Relaxed point defects in InGa3Te4 (P2/m)

Each is one defect in a periodic cell, named by the atoms that it adds and removes. Nearby atoms may have rearranged, and its site needn't be the most stable one. Unless it was free, the lattice is the bulk crystal's, which may come from another functional.

Ga in place of one Te atom (Ga19In6Te23, charge +3), loosely relaxed in r2SCAN+rVV10:
48
Lattice="5.8374 0 -7.7662 0 -12.3769 0 -10.0953 0 -8.1704" pbc="T T T"
Ga -5.797 -0.034 -11.547
Te -4.244 -8.287 -10.752
Te -4.251 -4.083 -10.74
Te -8.018 -10.34 -10.372
Te -0.83 -10.34 -10.373
Te -7.979 -6.184 -10.379
Te -0.832 -6.198 -10.409
Te -0.827 -2.058 -10.381
Te -8.025 -2.046 -10.354
Te 2.81 -8.268 -9.754
Te 2.82 -4.146 -9.751
Te 2.829 -0.013 -9.781
Ga -5.463 -6.193 -9.54
Ga -5.612 -10.005 -9.352
Ga -5.602 -2.341 -9.356
Ga -2.045 -8.245 -9.17
Ga -2.043 -4.14 -9.17
Ga 1.391 -10.336 -8.85
Ga 1.33 -6.201 -8.878
Ga 1.4 -2.069 -8.861
Ga -1.579 -0.009 -8.921
In -8.76 -8.201 -8.554
In -8.777 -12.373 -8.515
In -8.745 -4.181 -8.538
In 4.495 -8.222 -7.467
In 4.509 -4.192 -7.463
In 4.483 -0.005 -7.488
Ga -5.5 -6.195 -7.121
Ga -5.56 -10.412 -6.968
Ga -5.553 -1.961 -6.969
Ga -2.162 -8.236 -6.72
Ga -2.164 -4.157 -6.721
Ga 1.218 -6.207 -6.47
Ga -2.146 -0.013 -6.535
Ga 1.212 -10.341 -6.435
Ga 1.207 -2.078 -6.446
Te -7.003 -8.255 -6.289
Te -6.987 -4.12 -6.287
Te -7.123 -12.375 -6.171
Te 3.781 -2.056 -5.655
Te 3.785 -10.343 -5.636
Te 3.766 -6.21 -5.641
Te -3.413 -10.304 -5.508
Te -3.423 -6.194 -5.526
Te -3.414 -2.086 -5.498
Te 0.053 -8.266 -5.228
Te 0.052 -4.138 -5.228
Te 0.109 -0.018 -5.139

Ga in place of one Te atom (Ga19In6Te23, charge -1), relaxed in r2SCAN+rVV10:
48
Lattice="5.8374 0 -7.7662 0 -12.3769 0 -10.0953 0 -8.1704" pbc="T T T"
Te -4.274 -12.354 -10.564
Te -4.285 -4.128 -10.637
Te -4.267 -8.285 -10.547
Te -0.806 -6.193 -10.408
Te -0.8 -2.086 -10.425
Te -7.884 -10.324 -10.273
Te -0.861 -10.32 -10.347
Te -7.953 -6.187 -10.325
Te -7.959 -2.076 -10.327
Te 2.775 -12.36 -9.816
Te 2.782 -8.289 -9.806
Te 2.842 -4.137 -9.766
Ga -5.449 -6.202 -9.414
Ga -5.454 -2.047 -9.416
Ga -5.411 -10.319 -9.174
Ga -2.024 -4.134 -9.2
Ga -2.015 -8.215 -9.06
Ga -2.014 -0.058 -9.093
Ga 1.3 -10.321 -8.873
Ga 1.353 -6.196 -8.907
Ga 1.35 -2.071 -8.914
In -8.756 -8.253 -8.574
In -8.76 -0.005 -8.574
In -8.728 -4.131 -8.545
In 4.5 -12.373 -7.522
In 4.504 -8.268 -7.514
In 4.537 -4.137 -7.472
Ga -5.623 -6.219 -7.014
Ga -5.625 -2.048 -7.014
Ga -2.207 -4.136 -6.757
Ga -5.659 -10.334 -6.682
Ga -2.222 -12.342 -6.63
Ga -2.207 -8.31 -6.585
Ga 1.216 -10.333 -6.46
Ga 1.252 -6.221 -6.495
Ga 1.25 -2.058 -6.502
Te -7.21 -8.211 -6.173
Te -7.099 -4.131 -6.196
Te -7.223 -0.057 -6.167
Ga -3.384 -10.327 -5.998
Te 3.776 -10.321 -5.703
Te 3.794 -6.203 -5.693
Te 3.794 -2.058 -5.701
Te -3.432 -6.159 -5.538
Te -3.429 -2.101 -5.542
Te 0.063 -4.135 -5.307
Te 0.108 -8.238 -5.216
Te 0.088 -0.039 -5.232

Ga in place of one Te atom (Ga19In6Te23, charge -3), loosely relaxed in r2SCAN+rVV10:
48
Lattice="5.8374 0 -7.7662 0 -12.3769 0 -10.0953 0 -8.1704" pbc="T T T"
Te -4.287 -12.352 -10.664
Te -4.28 -8.28 -10.66
Te -4.278 -4.129 -10.691
Te -0.813 -10.317 -10.418
Te -0.794 -6.203 -10.407
Te -0.81 -2.062 -10.394
Te -7.984 -10.32 -10.29
Te -7.981 -6.188 -10.334
Te -7.992 -2.065 -10.326
Te 2.824 -8.28 -9.809
Te 2.854 -4.145 -9.781
Te 2.822 -0.01 -9.798
Ga -5.441 -6.215 -9.475
Ga -5.446 -2.033 -9.475
Ga -5.461 -10.312 -9.254
Ga -2.015 -4.137 -9.221
Ga -2.057 -12.349 -9.054
Ga -2.054 -8.271 -9.044
Ga 1.321 -10.325 -8.906
Ga 1.362 -6.203 -8.909
Ga 1.357 -2.083 -8.911
In -8.727 -8.248 -8.528
In -8.723 -4.131 -8.541
In -8.739 0 -8.521
In 4.516 -8.257 -7.495
In 4.531 -4.142 -7.468
In 4.507 -0.02 -7.484
Ga -5.591 -6.212 -7.066
Ga -5.603 -2.044 -7.065
Ga -5.188 -10.336 -6.793
Ga -2.242 -4.146 -6.782
Ga -2.468 -11.931 -6.599
Ga -2.465 -8.719 -6.579
Ga 1.225 -10.329 -6.487
Ga 1.225 -6.24 -6.501
Ga 1.219 -2.044 -6.504
Te -7.057 -8.264 -6.256
Te -7.077 -12.371 -6.241
Te -7.073 -4.129 -6.226
Te 3.785 -10.321 -5.69
Te 3.774 -6.198 -5.683
Te 3.767 -2.083 -5.682
Te -3.414 -6.209 -5.611
Te -3.407 -2.048 -5.637
Te 0.055 -8.265 -5.301
Te 0.038 -4.14 -5.325
Te 0.052 -0.01 -5.305
Ga -3.503 -10.332 -4.911

Ga in place of one Te atom (Ga19In6Te23, charge +2, atomic moments summing to 0.5 μB), relaxed in r2SCAN+rVV10:
48
Lattice="5.8374 0 -7.7662 0 -12.3769 0 -10.0953 0 -8.1704" pbc="T T T"
Ga -6.03 -0.035 -11.508
Te -4.249 -8.315 -10.716
Te -4.261 -4.07 -10.7
Te -0.838 -10.349 -10.365
Te -0.827 -6.197 -10.4
Te -0.84 -2.048 -10.367
Te -7.991 -10.335 -10.348
Te -7.952 -6.194 -10.348
Te -8.011 -2.075 -10.33
Te 2.808 -8.262 -9.778
Te 2.823 -4.141 -9.775
Te 2.83 -0.012 -9.767
Ga -5.442 -6.202 -9.506
Ga -5.478 -10.278 -9.422
Ga -5.48 -2.073 -9.441
Ga -2.051 -8.246 -9.175
Ga -2.052 -4.14 -9.172
Ga 1.389 -10.328 -8.859
Ga 1.343 -6.194 -8.888
Ga 1.393 -2.07 -8.866
Ga -1.678 -0.007 -8.935
In -8.728 -8.216 -8.524
In -8.71 -4.186 -8.507
In -8.769 -0.006 -8.524
In 4.505 -8.232 -7.495
In 4.523 -4.167 -7.486
In 4.497 -0.005 -7.465
Ga -5.523 -6.197 -7.089
Ga -5.591 -10.37 -6.991
Ga -5.579 -1.993 -7.009
Ga -2.161 -8.242 -6.723
Ga -2.162 -4.153 -6.722
Ga 1.235 -6.21 -6.478
Ga 1.221 -2.079 -6.452
Ga -2.199 -0.011 -6.539
Ga 1.236 -10.327 -6.443
Te -7.12 -12.375 -6.175
Te -7.024 -8.243 -6.227
Te -6.995 -4.124 -6.231
Te 3.801 -10.311 -5.652
Te 3.782 -6.206 -5.667
Te 3.786 -2.077 -5.66
Te -3.432 -10.291 -5.505
Te -3.414 -6.194 -5.525
Te -3.435 -2.097 -5.502
Te 0.06 -8.267 -5.231
Te 0.065 -4.14 -5.238
Te 0.092 -0.009 -5.179

Ga in place of one Te atom (Ga19In6Te23, charge -2, atomic moments summing to 0.5 μB), loosely relaxed in r2SCAN+rVV10:
48
Lattice="5.8374 0 -7.7662 0 -12.3769 0 -10.0953 0 -8.1704" pbc="T T T"
Te -4.283 -4.135 -10.653
Te -4.272 -12.357 -10.566
Te -4.265 -8.297 -10.544
Te -0.807 -6.202 -10.406
Te -0.821 -2.067 -10.415
Te -7.925 -10.324 -10.305
Te -0.873 -10.317 -10.343
Te -7.947 -6.187 -10.336
Te -7.955 -2.081 -10.346
Te 2.783 -12.359 -9.861
Te 2.792 -8.286 -9.836
Te 2.849 -4.141 -9.792
Ga -5.441 -6.208 -9.421
Ga -5.448 -2.052 -9.427
Ga -5.451 -10.33 -9.19
Ga -2.015 -4.135 -9.215
Ga -2.029 -8.236 -9.002
Ga -2.034 -0.023 -9.02
Ga 1.308 -10.32 -8.906
Ga 1.358 -6.201 -8.927
Ga 1.356 -2.068 -8.949
In -8.742 -8.254 -8.575
In -8.72 -4.132 -8.556
In -8.749 -0.01 -8.582
In 4.498 -0.001 -7.561
In 4.508 -8.261 -7.541
In 4.539 -4.134 -7.496
Ga -5.619 -6.216 -7.016
Ga -5.628 -2.06 -7.02
Ga -2.221 -4.134 -6.773
Ga -5.513 -10.34 -6.721
Ga -2.307 -12.19 -6.551
Ga 1.233 -10.332 -6.486
Ga -2.301 -8.45 -6.528
Ga 1.249 -6.225 -6.516
Ga 1.253 -2.039 -6.534
Te -7.18 -8.222 -6.203
Te -7.111 -4.136 -6.201
Te -7.196 -0.052 -6.201
Te 3.797 -10.323 -5.73
Te 3.794 -6.198 -5.715
Te 3.797 -2.056 -5.727
Te -3.428 -6.156 -5.553
Te -3.431 -2.1 -5.562
Ga -3.441 -10.323 -5.449
Te 0.066 -4.125 -5.342
Te 0.114 -0.032 -5.252
Te 0.119 -8.245 -5.249

Te in place of one In atom (Ga18In5Te25, charge +1), relaxed in r2SCAN+rVV10:
48
Lattice="5.8374 0 -7.7662 0 -12.3769 0 -10.0953 0 -8.1704" pbc="T T T"
Te -4.317 -8.282 -10.618
Te -4.304 -4.086 -10.632
Te -4.347 0 -10.646
Te -0.806 -10.317 -10.385
Te -8.074 -10.204 -10.425
Te -0.851 -6.193 -10.409
Te -8.079 -2.199 -10.43
Te -0.801 -2.062 -10.372
Te -7.969 -6.183 -10.326
Te 2.813 -8.244 -9.777
Te 2.814 -4.142 -9.771
Te 2.9 -0.003 -9.831
Ga -5.535 -10.329 -9.399
Ga -5.457 -6.17 -9.434
Ga -5.544 -2.046 -9.407
Ga -2.064 -12.373 -9.199
Ga -2.048 -8.255 -9.184
Ga -2.047 -4.121 -9.183
Ga 1.387 -10.325 -8.911
Ga 1.316 -6.192 -8.898
Ga 1.391 -2.05 -8.904
Te -8.555 -0.003 -8.586
In -8.776 -8.179 -8.488
In -8.779 -4.196 -8.472
In 4.458 -12.374 -7.48
In 4.475 -8.196 -7.465
In 4.473 -4.184 -7.458
Ga -5.701 -10.377 -6.969
Ga -5.593 -6.179 -7.032
Ga -5.702 -1.994 -6.975
Ga -2.205 0 -6.755
Ga -2.201 -8.262 -6.746
Ga -2.202 -4.115 -6.749
Ga 1.257 -10.337 -6.501
Ga 1.203 -6.199 -6.488
Ga 1.27 -2.049 -6.495
Te -7.098 -8.231 -6.181
Te -7.101 -4.126 -6.169
Te -7.094 -12.368 -5.807
Te 3.83 -10.306 -5.676
Te 3.846 -2.059 -5.676
Te -3.452 -10.314 -5.565
Te 3.723 -6.189 -5.627
Te -3.453 -2.055 -5.569
Te -3.412 -6.184 -5.543
Te 0.051 -8.282 -5.278
Te 0.056 -4.102 -5.289
Te 0.054 -0.004 -5.281

Te in place of one In atom (Ga18In5Te25, charge -1), relaxed in r2SCAN+rVV10:
48
Lattice="5.8374 0 -7.7662 0 -12.3769 0 -10.0953 0 -8.1704" pbc="T T T"
Te -4.3 -0.019 -10.672
Te -8.068 -10.371 -10.593
Te -4.348 -8.321 -10.58
Te -4.303 -4.104 -10.588
Te -7.953 -2.181 -10.606
Te -0.818 -10.309 -10.35
Te -0.832 -6.215 -10.405
Te -8.005 -6.254 -10.31
Te -0.794 -2.125 -10.335
Te 2.868 -12.356 -9.776
Te 2.817 -8.25 -9.767
Te 2.813 -4.13 -9.775
Ga -5.637 -2.014 -9.471
Ga -5.635 -10.419 -9.447
Ga -5.509 -6.19 -9.447
Ga -2.077 -8.249 -9.176
Ga -2.063 -4.174 -9.16
Ga -2.068 -0.029 -9.212
Ga 1.368 -10.302 -8.876
Ga 1.342 -6.189 -8.898
Ga 1.398 -2.053 -8.874
In -8.706 -4.024 -8.691
In -8.745 -8.418 -8.597
Te -8.679 -11.766 -8.031
In 4.533 -8.247 -7.45
In 4.584 -4.121 -7.502
In 4.507 -12.306 -7.434
Ga -5.743 -10.444 -6.989
Ga -5.648 -6.199 -7.05
Ga -5.707 -2.022 -7.037
Ga -2.204 -0.031 -6.772
Ga -2.209 -8.228 -6.744
Ga -2.166 -4.156 -6.726
Ga 1.206 -10.298 -6.469
Ga 1.265 -6.18 -6.486
Ga 1.293 -2.055 -6.468
Te -7.118 -8.275 -6.221
Te -7.157 -4.135 -6.248
Te 3.796 -6.152 -5.675
Te 3.85 -2.04 -5.698
Te -3.443 -10.315 -5.625
Te 3.712 -10.26 -5.623
Te -3.448 -2.097 -5.604
Te -6.889 -0.083 -5.648
Te -3.466 -6.188 -5.54
Te 0.027 -8.222 -5.265
Te 0.085 -4.114 -5.261
Te 0.028 -0.009 -5.288

Te in place of one In atom (Ga18In5Te25, charge -3), relaxed in r2SCAN+rVV10:
48
Lattice="5.8374 0 -7.7662 0 -12.3769 0 -10.0953 0 -8.1704" pbc="T T T"
Te -4.306 -12.373 -10.734
Te -7.86 -10.156 -10.74
Te -4.311 -8.274 -10.556
Te -0.789 -6.17 -10.482
Te -4.411 -4.109 -10.538
Te -8.023 -2.001 -10.499
Te -0.892 -10.256 -10.37
Te -0.893 -2.159 -10.363
Te -8.151 -6.396 -10.144
Te 2.69 -12.367 -9.901
Te 2.794 -8.249 -9.792
Te 2.815 -4.11 -9.798
Ga -5.631 -10.404 -9.472
Ga -5.64 -6.234 -9.455
Ga -5.671 -1.923 -9.456
Ga -2.107 -0.016 -9.256
Ga -2.056 -8.148 -9.193
Ga -2.118 -4.225 -9.189
Ga 1.295 -10.292 -8.912
Ga 1.349 -6.164 -8.923
Ga 1.316 -2.072 -8.925
In -8.677 -4.037 -8.757
In -8.818 -9.139 -8.335
In 4.468 -12.272 -7.623
In 4.53 -8.302 -7.47
In 4.624 -4.036 -7.517
Te -8.894 -11.928 -7.252
Ga -5.696 -6.193 -7.062
Ga -5.661 -10.427 -7.021
Ga -5.65 -1.968 -7.027
Ga -2.109 -8.142 -6.771
Ga -2.105 -4.228 -6.759
Ga -2.179 -0.02 -6.817
Ga 1.15 -10.281 -6.505
Ga 1.333 -6.171 -6.504
Ga 1.251 -2.052 -6.515
Te -7.156 -4.071 -6.275
Te -7.079 -8.301 -6.157
Te 3.761 -1.983 -5.768
Te 3.601 -10.318 -5.693
Te -3.311 -10.232 -5.714
Te 3.86 -6.146 -5.728
Te -3.337 -2.159 -5.689
Te -3.482 -6.183 -5.554
Te -6.285 -0.015 -5.398
Te 0.079 -8.17 -5.262
Te 0.123 -4.138 -5.278
Te 0.01 -0.006 -5.31

Te in place of one In atom (Ga18In5Te25, charge -5), loosely relaxed in r2SCAN+rVV10:
48
Lattice="5.8374 0 -7.7662 0 -12.3769 0 -10.0953 0 -8.1704" pbc="T T T"
Te -3.119 -11.968 -14.977
Te -0.695 -9.953 -10.761
Te -4.187 -12.336 -10.717
Te -7.801 -10.132 -10.724
Te -4.278 -8.232 -10.585
Te -4.348 -4.098 -10.547
Te -0.779 -6.036 -10.394
Te -0.885 -2.123 -10.407
Te -7.886 -1.921 -10.371
Te -8.164 -6.337 -10.16
Te 2.671 0 -9.901
Te 2.845 -8.228 -9.789
Te 2.886 -4.138 -9.719
Ga -5.537 -10.403 -9.489
Ga -5.633 -6.207 -9.478
Ga -5.473 -1.881 -9.387
Ga -1.952 -8.16 -9.298
Ga -1.813 -12.084 -9.166
Ga -2.093 -4.077 -9.116
Ga 1.213 -10.266 -9.021
Ga 1.29 -2.104 -8.955
Ga 1.39 -6.175 -8.896
In -8.646 -3.986 -8.718
In -8.845 -9.208 -8.335
In 4.414 -12.297 -7.611
In 4.51 -8.351 -7.454
In 4.651 -4.02 -7.45
Ga -5.696 -6.182 -7.087
Ga -5.547 -10.35 -7.031
Ga -2.112 -8.235 -6.869
Ga -5.472 -2.037 -6.943
Ga -2.787 -0.235 -6.859
Ga -2.182 -4.207 -6.675
Ga 0.943 -10.421 -6.611
Ga 1.36 -6.22 -6.485
Ga 1.166 -2.051 -6.541
Te -7.157 -4.105 -6.26
Te -7.119 -8.274 -6.248
Te 3.427 -10.357 -5.763
Te 3.896 -6.178 -5.701
Te 3.68 -1.981 -5.741
Te -3.314 -10.147 -5.607
Te -3.454 -6.291 -5.64
Te -6.248 -12.367 -5.489
Te -0.21 -0.102 -5.405
Te 0.055 -8.226 -5.32
Te 0.129 -4.187 -5.289
Te -3.506 -2.519 -5.237

Te in place of one In atom (Ga18In5Te25, charge -2, atomic moments summing to 0.6 μB), loosely relaxed in r2SCAN+rVV10:
48
Lattice="5.8374 0 -7.7662 0 -12.3769 0 -10.0953 0 -8.1704" pbc="T T T"
Te -7.916 -10.262 -10.675
Te -4.3 -0.006 -10.698
Te -4.307 -8.297 -10.579
Te -4.348 -4.114 -10.572
Te -7.97 -2.174 -10.59
Te -0.847 -10.288 -10.358
Te -0.801 -6.195 -10.43
Te -0.844 -2.14 -10.36
Te -8.069 -6.352 -10.208
Te 2.765 -12.364 -9.839
Te 2.813 -8.25 -9.756
Te 2.81 -4.122 -9.786
Ga -5.608 -10.395 -9.453
Ga -5.554 -6.22 -9.451
Ga -5.651 -1.982 -9.476
Ga -2.055 -8.208 -9.176
Ga -2.087 -4.196 -9.179
Ga -2.085 -0.025 -9.232
Ga 1.332 -10.298 -8.885
Ga 1.349 -6.177 -8.896
Ga 1.348 -2.067 -8.902
In -8.696 -4.052 -8.707
In -8.765 -8.686 -8.483
Te -8.847 -11.849 -7.855
In 4.417 -12.27 -7.504
In 4.595 -4.086 -7.51
In 4.523 -8.261 -7.424
Ga -5.661 -6.196 -7.052
Ga -5.683 -10.427 -7.003
Ga -5.692 -1.977 -7.046
Ga -2.195 -0.025 -6.789
Ga -2.16 -8.195 -6.745
Ga -2.146 -4.18 -6.745
Ga 1.183 -10.299 -6.475
Ga 1.286 -6.175 -6.479
Ga 1.265 -2.061 -6.491
Te -7.147 -4.102 -6.264
Te -7.084 -8.285 -6.172
Te 3.809 -6.13 -5.673
Te -3.408 -2.124 -5.651
Te 3.804 -2.011 -5.738
Te -3.376 -10.28 -5.648
Te 3.66 -10.28 -5.621
Te -3.468 -6.182 -5.544
Te -6.595 -0.031 -5.531
Te 0.054 -8.208 -5.254
Te 0.088 -4.124 -5.263
Te 0.018 -0.015 -5.29

Te in place of one Ga atom (Ga17In6Te25, charge +1), relaxed in r2SCAN+rVV10:
48
Lattice="5.8374 0 -7.7662 0 -12.3769 0 -10.0953 0 -8.1704" pbc="T T T"
Te -4.052 -7.99 -10.762
Te -4.244 -4.119 -10.727
Te -4.069 -0.24 -10.738
Te -0.772 -10.314 -10.39
Te -0.709 -6.137 -10.416
Te -0.723 -2.095 -10.423
Te -7.983 -6.195 -10.289
Te -7.982 -2.057 -10.28
Te -5.791 -10.302 -10.025
Te 2.84 -8.259 -9.697
Te 2.907 -4.124 -9.701
Te 2.836 -0.002 -9.689
Ga -5.448 -6.119 -9.473
Ga -5.452 -2.126 -9.461
Ga -1.898 -8.187 -9.196
Ga -2.016 -4.116 -9.212
Ga -1.904 -0.041 -9.178
Ga 1.362 -10.312 -8.833
Ga 1.409 -6.159 -8.839
Ga 1.394 -2.091 -8.838
In -8.758 -4.126 -8.487
In -8.888 -8.096 -8.421
In -8.898 -0.17 -8.393
Ga -5.66 -10.31 -7.278
In 4.408 -8.184 -7.316
In 4.514 -4.125 -7.338
In 4.396 -0.084 -7.302
Ga -5.566 -6.15 -7.073
Ga -5.562 -2.098 -7.063
Ga -2.13 -8.188 -6.776
Ga -2.195 -4.128 -6.757
Ga -2.134 -0.062 -6.758
Ga 1.187 -10.325 -6.428
Ga 1.183 -6.174 -6.435
Ga 1.172 -2.102 -6.431
Te -7.01 -12.345 -6.283
Te -7.016 -8.268 -6.288
Te -7.063 -4.122 -6.172
Te -3.472 -10.305 -5.822
Te 3.72 -10.315 -5.59
Te -3.428 -6.188 -5.552
Te 3.678 -6.143 -5.533
Te -3.423 -2.065 -5.544
Te 3.665 -2.117 -5.523
Te 0.018 -8.25 -5.211
Te -0.026 -4.137 -5.21
Te 0.02 -0.013 -5.202
Te 1.343 -10.333 -1.98

Te in place of one Ga atom (Ga17In6Te25, charge -1), loosely relaxed in r2SCAN+rVV10:
48
Lattice="5.8374 0 -7.7662 0 -12.3769 0 -10.0953 0 -8.1704" pbc="T T T"
Te -4.506 -0.013 -11.004
Te -4.264 -8.286 -10.664
Te -4.255 -4.147 -10.733
Te -0.629 -2.277 -10.615
Te -0.842 -10.33 -10.38
Te -7.929 -10.291 -10.254
Te -0.871 -6.346 -10.265
Te -7.968 -6.189 -10.332
Te -8.027 -2.124 -10.294
Ga -2.15 -0.262 -9.901
Te 2.737 -4.122 -9.665
Te 2.781 -0.019 -9.701
Te 2.73 -8.305 -9.629
Ga -5.479 -2.066 -9.578
Ga -5.452 -6.2 -9.485
Ga -5.398 -10.361 -9.414
Ga -2.016 -4.156 -9.26
Ga -2.163 -8.392 -9.008
Ga 1.306 -6.21 -8.786
Ga 1.261 -10.411 -8.723
Ga 1.273 -2.018 -8.743
In -8.768 -0.002 -8.555
In -8.759 -8.215 -8.526
In -8.743 -4.173 -8.508
Te -2.178 -12.212 -7.417
In 4.51 -8.236 -7.431
In 4.514 -4.184 -7.428
In 4.501 -0.001 -7.415
Ga -5.552 -1.992 -7.164
Ga -5.565 -6.191 -7.079
Ga -5.467 -10.296 -6.974
Ga -2.109 -4.032 -6.814
Ga -2.315 -8.315 -6.525
Ga 1.2 -6.224 -6.386
Te -7.055 -12.364 -6.252
Ga 1.176 -10.455 -6.29
Te -7.091 -8.204 -6.255
Te -6.989 -4.076 -6.26
Ga 1.166 -1.924 -6.31
Te -3.281 -1.827 -5.778
Te 3.788 -10.287 -5.654
Te 3.775 -2.11 -5.689
Te 3.747 -6.203 -5.607
Te -3.41 -6.01 -5.577
Te 0.013 -8.284 -5.182
Te 0.035 -4.11 -5.23
Te -3.761 -9.921 -5.068
Te 0.362 -0.009 -4.751

Te in place of one Ga atom (Ga17In6Te25, charge -3), loosely relaxed in r2SCAN+rVV10:
48
Lattice="5.8374 0 -7.7662 0 -12.3769 0 -10.0953 0 -8.1704" pbc="T T T"
Te -4.451 -0.005 -10.881
Te -0.702 -10.174 -10.664
Te -4.28 -8.283 -10.677
Te -4.277 -4.107 -10.686
Te -0.74 -2.179 -10.63
Te -7.979 -6.205 -10.376
Te -7.935 -10.289 -10.226
Te -0.908 -6.19 -10.243
Te -7.94 -2.119 -10.233
Ga -2.018 -12.346 -9.77
Te 2.744 -8.237 -9.702
Te 2.7 -4.101 -9.663
Te 2.774 -0.003 -9.721
Ga -5.464 -6.187 -9.49
Ga -5.394 -10.35 -9.397
Ga -5.401 -2.038 -9.406
Ga -2.053 -8.403 -9.156
Ga -2.057 -3.988 -9.15
Ga 1.22 -10.375 -8.826
Ga 1.297 -6.187 -8.809
Ga 1.166 -1.943 -8.787
In -8.783 -8.198 -8.534
In -8.789 -4.205 -8.54
In -8.781 -0.015 -8.533
In 4.475 -8.215 -7.475
In 4.467 -4.169 -7.472
In 4.476 0 -7.431
Te -1.661 -12.258 -7.344
Ga -5.576 -6.204 -7.089
Ga -5.48 -10.339 -6.967
Ga -5.495 -2.082 -6.977
Ga -2.257 -8.516 -6.698
Ga -2.268 -3.932 -6.694
Ga 1.076 -10.492 -6.405
Ga 1.161 -6.212 -6.41
Ga 1.12 -1.919 -6.355
Te -7.092 -8.236 -6.276
Te -7.101 -4.165 -6.272
Te -7.078 -0.016 -6.246
Te 3.775 -10.265 -5.715
Te -3.347 -6.197 -5.73
Te 3.786 -2.112 -5.703
Te 3.725 -6.192 -5.633
Te -3.69 -10.042 -5.159
Te 0.007 -8.313 -5.239
Te 0.006 -4.095 -5.243
Te -3.634 -2.279 -5.237
Te 0.538 -0.007 -4.689

Te in place of one Ga atom (Ga17In6Te25, charge -5), loosely relaxed in r2SCAN+rVV10:
48
Lattice="5.8374 0 -7.7662 0 -12.3769 0 -10.0953 0 -8.1704" pbc="T T T"
Te -3.949 -0.559 -11.633
Te -4.127 -8.001 -11.064
Te -0.489 -2.382 -10.729
Te -4.327 -4.162 -10.646
Te -0.876 -10.426 -10.423
Te -8.412 -10.226 -10.267
Te -8.046 -1.964 -10.281
Te -8.042 -6.164 -10.236
Te -0.862 -6.398 -10.139
Ga -5.348 -1.814 -9.811
Te 2.959 -4.113 -9.661
Te 2.803 -12.355 -9.595
Ga -5.394 -6.334 -9.578
Te 2.785 -8.245 -9.496
Ga -2.174 -0.485 -9.513
Ga -1.945 -4.146 -9.344
Ga -2.791 -9.129 -9.058
Ga 1.312 -2.107 -8.884
Te -4.727 -10.979 -8.811
Ga 1.174 -10.331 -8.798
Ga 1.323 -6.092 -8.846
In -8.811 -12.276 -8.484
In -8.672 -4.043 -8.488
In -8.821 -8.222 -8.449
Ga -5.391 -1.724 -7.367
In 4.478 -12.366 -7.261
In 4.594 -4.132 -7.33
In 4.481 -8.203 -7.221
Ga -5.558 -6.213 -7.178
Ga -2.155 -11.726 -7.117
Ga -2.222 -3.889 -6.901
Ga -2.407 -8.392 -6.703
Ga -5.596 -10.253 -6.545
Ga 1.073 -1.997 -6.468
Ga 1.151 -10.377 -6.381
Ga 1.177 -6.108 -6.449
Te -6.821 -3.99 -6.404
Te -7.129 -0.032 -6.161
Te -7.143 -8.113 -6.147
Te -3.329 -1.747 -5.763
Te -3.407 -6.03 -5.694
Te 3.601 -2.12 -5.637
Te 3.681 -10.286 -5.495
Te 3.685 -6.107 -5.506
Te -0.061 -8.221 -5.333
Te -0.076 -4.07 -5.24
Te 0.14 -0.004 -5.049
Te -3.62 -9.986 -4.918

Te in place of one Ga atom (Ga17In6Te25, charge -2, atomic moments summing to 0.6 μB), loosely relaxed in r2SCAN+rVV10:
48
Lattice="5.8374 0 -7.7662 0 -12.3769 0 -10.0953 0 -8.1704" pbc="T T T"
Te -4.451 -0.011 -10.961
Te -4.268 -8.296 -10.679
Te -4.262 -4.135 -10.687
Te -0.752 -10.259 -10.55
Te -0.692 -2.211 -10.555
Te -7.959 -10.311 -10.269
Te -0.878 -6.271 -10.272
Te -7.969 -6.203 -10.34
Te -7.957 -2.109 -10.268
Ga -2.072 -0.085 -9.77
Te 2.745 -4.126 -9.702
Te 2.812 -0.018 -9.725
Te 2.754 -8.286 -9.639
Ga -5.448 -6.21 -9.474
Ga -5.412 -2.033 -9.479
Ga -5.41 -10.369 -9.43
Ga -2.038 -4.103 -9.18
Ga -2.103 -8.427 -9.097
Ga 1.26 -10.394 -8.798
Ga 1.305 -6.2 -8.814
Ga 1.293 -2.023 -8.783
In -8.762 -8.231 -8.537
In -8.723 -4.173 -8.517
In -8.744 -0.012 -8.527
In 4.522 -4.183 -7.469
Te -2.458 -11.908 -7.36
In 4.512 -8.254 -7.423
In 4.511 -0.015 -7.426
Ga -5.574 -6.215 -7.068
Ga -5.478 -2.04 -7.054
Ga -5.408 -10.36 -6.996
Ga -2.196 -4.015 -6.732
Ga -2.276 -8.419 -6.624
Ga 1.134 -10.49 -6.366
Ga 1.202 -6.227 -6.416
Te -7.108 -8.223 -6.275
Ga 1.173 -1.966 -6.35
Te -7.017 -4.115 -6.244
Te -7.027 -0.015 -6.238
Te 3.752 -10.312 -5.677
Te 3.783 -2.126 -5.7
Te 3.753 -6.198 -5.629
Te -3.379 -6.11 -5.626
Te -3.391 -2.027 -5.497
Te 0.029 -8.314 -5.234
Te 0.039 -4.132 -5.239
Te -3.815 -9.805 -5.025
Te 0.331 -0.045 -4.836
